Relaxed surfaces of AgZn2BO4 (P21/c)

Miller indices refer to the conventional cell with roughly a = 8.4 Å, b = 4.8 Å, c = 11.3 Å, beta = 120.0°. A slab's termination, or an adsorbate's site, needn't be the most stable one. Unless it was free, the lattice is the bulk crystal's, which may come from another functional.

A (100) slab (4 Ag, 4 B, 16 O and 8 Zn atoms), relaxed in r2SCAN with the first 10 atoms held:
32
Lattice="4.9512 0 0 0 11.8862 0 0 0 21.9026" pbc="T T F"
Zn 1.247 5.3 9.94
Zn 1.229 11.244 9.94
O 4.502 4.259 10.19
O 2.925 10.202 10.19
Ag 2.476 1.884 10.951
Ag 0 7.828 10.951
O 2.026 5.453 11.712
O 0.449 11.396 11.712
Zn 3.722 4.412 11.962
Zn 3.704 10.355 11.962
O 4.494 3.312 7.996
O 3.061 8.903 8.175
Zn 1.151 2.57 8.502
Zn 1.244 8.634 8.52
Ag 3.406 6.575 8.645
O 2.452 4.155 8.885
O 0.036 10.041 8.944
B 3.825 3.887 9.006
O 0.666 6.94 9.112
B 3.643 9.733 9.104
O 1.819 1.019 9.209
O 4.294 8.693 12.694
O 3.142 2.772 12.79
B 1.167 11.865 12.799
B 1.349 5.825 12.897
O 4.928 5.557 13.018
O 2.512 11.557 12.959
Ag 0.931 3.137 13.258
Zn 3.72 1.078 13.383
Zn 3.626 7.142 13.4
O 0.585 0.809 13.727
O 2.018 6.4 13.907

A (100) slab with H added as an adsorbate (4 Ag, 4 B, 1 H, 16 O and 8 Zn atoms), relaxed in r2SCAN with the first 17 atoms held:
33
Lattice="4.9512 0 0 0 11.8862 0 0 0 21.9026" pbc="T T F"
O 4.494 3.312 6.746
O 3.061 8.903 6.925
Zn 1.151 2.57 7.252
Zn 1.244 8.634 7.27
Ag 3.406 6.575 7.395
O 2.452 4.155 7.635
O 0.036 10.041 7.694
B 3.825 3.887 7.756
O 0.666 6.94 7.862
B 3.643 9.733 7.854
O 1.819 1.019 7.959
Zn 1.247 5.3 8.69
Zn 1.229 11.244 8.69
O 4.502 4.259 8.94
O 2.925 10.202 8.94
Ag 2.476 1.884 9.701
Ag 0 7.828 9.701
O 1.859 5.345 10.612
O 0.559 11.214 10.571
Zn 3.648 4.422 10.676
Zn 3.707 10.479 10.683
O 3.176 2.767 11.575
B 1.121 6.011 11.59
O 4.296 8.791 11.644
O 4.711 5.722 11.729
B 1.201 11.735 11.689
Ag 0.871 2.966 11.785
O 2.569 11.528 11.83
Zn 3.465 7.113 12.129
H 0.212 8.863 12.069
Zn 3.754 1.115 12.26
O 1.654 6.966 12.39
O 0.547 0.554 12.647

A (100) slab with H added as an adsorbate (4 Ag, 4 B, 1 H, 16 O and 8 Zn atoms), relaxed in HSE06+D4 with the first 17 atoms held:
33
Lattice="4.9512 0 0 0 11.8862 0 0 0 21.9026" pbc="T T F"
O 4.494 3.312 6.746
O 3.061 8.903 6.925
Zn 1.151 2.57 7.252
Zn 1.244 8.634 7.27
Ag 3.406 6.575 7.395
O 2.452 4.155 7.635
O 0.036 10.041 7.694
B 3.825 3.887 7.756
O 0.666 6.94 7.862
B 3.643 9.733 7.854
O 1.819 1.019 7.959
Zn 1.247 5.3 8.69
Zn 1.229 11.244 8.69
O 4.502 4.259 8.94
O 2.925 10.202 8.94
Ag 2.476 1.884 9.701
Ag 0 7.828 9.701
O 1.895 5.404 10.588
O 0.544 11.215 10.568
Zn 3.657 4.426 10.674
Zn 3.696 10.475 10.685
O 3.211 2.761 11.558
B 1.147 6.018 11.584
O 4.292 8.777 11.631
O 4.739 5.735 11.698
B 1.183 11.722 11.688
O 2.551 11.527 11.821
Ag 0.937 2.961 11.934
H 0.194 8.88 12.069
Zn 3.486 7.099 12.17
Zn 3.731 1.104 12.286
O 1.677 6.931 12.43
O 0.525 0.517 12.654
